Relaxed crystal structures

K3Na(SeO4)2 (C2/c), relaxed in r2SCAN:
{"group": "C2/c", "cell": {"a": 10.099, "b": 5.859, "c": 15.001, "beta": 89.84}, "sites": [["K", "4e", 0, 0.0502, 0.25], ["K", "8f", 0.1714, 0.4792, 0.587], ["Na", "4a", 0, 0, 0], ["Se", "8f", 0.1633, 0.4852, 0.8636], ["O", "8f", 0.0837, 0.245, 0.8844], ["O", "8f", 0.0853, 0.3048, 0.4159], ["O", "8f", 0.1707, 0.4565, 0.2575], ["O", "8f", 0.1865, 0.033, 0.0933]]}

NaAlGeO4 (Pna21), relaxed in r2SCAN:
{"group": "Pna2_1", "cell": {"a": 9.846, "b": 7.423, "c": 5.279}, "sites": [["Na", "4a", 0.1077, 0.526, 0.25], ["Al", "4a", 0.1858, 0.0127, 0.2682], ["Ge", "4a", 0.4043, 0.3011, 0.2695], ["O", "4a", 0.0787, 0.199, 0.2158], ["O", "4a", 0.3555, 0.0776, 0.1933], ["O", "4a", 0.1833, -0.0425, 0.59], ["O", "4a", 0.1358, 0.8254, 0.09]]}

NaGaGeO4 (Pna21), relaxed in r2SCAN:
{"group": "Pna2_1", "cell": {"a": 10.038, "b": 7.505, "c": 5.28}, "sites": [["Na", "4a", 0.1072, 0.5226, 0.25], ["Ga", "4a", 0.1834, 0.0128, 0.268], ["Ge", "4a", 0.4043, 0.2982, 0.2699], ["O", "4a", 0.0752, 0.2059, 0.2082], ["O", "4a", 0.3575, 0.0774, 0.188], ["O", "4a", 0.183, -0.0383, 0.6077], ["O", "4a", 0.1313, 0.8142, 0.094]]}

Na4Sn2Ge3O12 (R-3c), relaxed in r2SCAN:
{"group": "R-3c", "cell": {"a": 9.323, "c": 22.251}, "sites": [["Na", "6b", 0, 0, 0], ["Na", "18e", 0.6196, 0, 0.25], ["Sn", "12c", 0, 0, 0.1435], ["Ge", "18e", 0.2903, 0, 0.25], ["O", "36f", 0.1724, -0.0346, 0.1852], ["O", "36f", 0.1799, 0.1554, 0.0826]]}

NaCaSbO4 (Pbcn), relaxed in r2SCAN:
{"group": "Pbcn", "cell": {"a": 5.835, "b": 12.112, "c": 5.406}, "sites": [["Sb", "4c", 0, 0.0682, 0.25], ["Na", "4c", 0, 0.3808, 0.25], ["Ca", "4c", 0, 0.7758, 0.25], ["O", "8d", 0.1766, 0.9444, 0.0717], ["O", "8d", 0.202, 0.178, 0.1046]]}

NaSrSbO4 (P21/c), relaxed in r2SCAN:
{"group": "P2_1/c", "cell": {"a": 5.339, "b": 6.262, "c": 11.519, "beta": 89.33}, "sites": [["Na", "4e", 0.2494, 0.0204, 0.0719], ["Sr", "4e", 0.2814, 0.6225, 0.2561], ["Sb", "4e", 0.2511, 0.0661, 0.4354], ["O", "4e", 0.0697, 0.6989, 0.0039], ["O", "4e", 0.1486, 0.503, 0.7787], ["O", "4e", 0.3921, 0.1634, 0.8877], ["O", "4e", 0.431, 0.1089, 0.5915]]}

KCaSbO4 (Pbcn), relaxed in r2SCAN:
{"group": "Pbcn", "cell": {"a": 6.275, "b": 12.06, "c": 5.463}, "sites": [["Sb", "4c", 0, 0.0698, 0.25], ["K", "4c", 0, 0.3849, 0.25], ["Ca", "4c", 0, 0.7759, 0.25], ["O", "8d", 0.157, 0.9429, 0.0706], ["O", "8d", 0.1966, 0.1795, 0.115]]}

NaCaSbO4 (P4122), relaxed in r2SCAN:
{"group": "P4_122", "cell": {"a": 6.665, "c": 9.052}, "sites": [["Sb", "4a", 0, 0.2334, 0], ["Ca", "4b", 0.5, 0.2292, 0], ["Na", "4c", 0.2608, 0.2608, 0.375], ["O", "8d", 0.2117, 0.0127, 0.9735], ["O", "8d", 0.2166, 0.4301, 0.0056]]}

NaCaSbO4 (P21/c), relaxed in r2SCAN:
{"group": "P2_1/c", "cell": {"a": 5.337, "b": 5.991, "c": 11.399, "beta": 90.28}, "sites": [["Na", "4e", 0.2501, 0.0245, 0.0796], ["Ca", "4e", 0.2715, 0.5965, 0.2426], ["Sb", "4e", 0.2488, 0.0536, 0.431], ["O", "4e", 0.0703, 0.7028, 0.0179], ["O", "4e", 0.1243, 0.5506, 0.7812], ["O", "4e", 0.3968, 0.177, 0.869], ["O", "4e", 0.4308, 0.1237, 0.5884]]}

NaCaSbO4 (Pnma), relaxed in r2SCAN:
{"group": "Pbnm", "cell": {"a": 5.693, "b": 9.807, "c": 6.326}, "sites": [["Sb", "4a", 0, 0, 0], ["Ca", "4c", 0.0634, 0.3129, 0.25], ["Na", "4c", 0.9353, 0.683, 0.25], ["O", "4c", 0.2167, 0.0516, 0.25], ["O", "4c", 0.782, 0.9483, 0.25], ["O", "8d", 0.3648, 0.3198, -0.0001]]}

NaMgSbO4 (Pnma), relaxed in r2SCAN:
{"group": "Pbnm", "cell": {"a": 5.324, "b": 9.657, "c": 6.215}, "sites": [["Sb", "4a", 0, 0, 0], ["Mg", "4c", 0.0404, 0.2907, 0.25], ["Na", "4c", 0.9579, 0.6856, 0.25], ["O", "4c", 0.1875, 0.0803, 0.25], ["O", "4c", 0.766, 0.9326, 0.25], ["O", "8d", 0.3177, 0.327, 0.0131]]}

NaMgSbO4 (Pbcn), relaxed in r2SCAN:
{"group": "Pbcn", "cell": {"a": 5.474, "b": 11.504, "c": 5.257}, "sites": [["Sb", "4c", 0, 0.0746, 0.25], ["Na", "4c", 0, 0.3625, 0.25], ["Mg", "4c", 0, 0.7817, 0.25], ["O", "8d", 0.1806, 0.9395, 0.0774], ["O", "8d", 0.212, 0.1901, 0.0894]]}
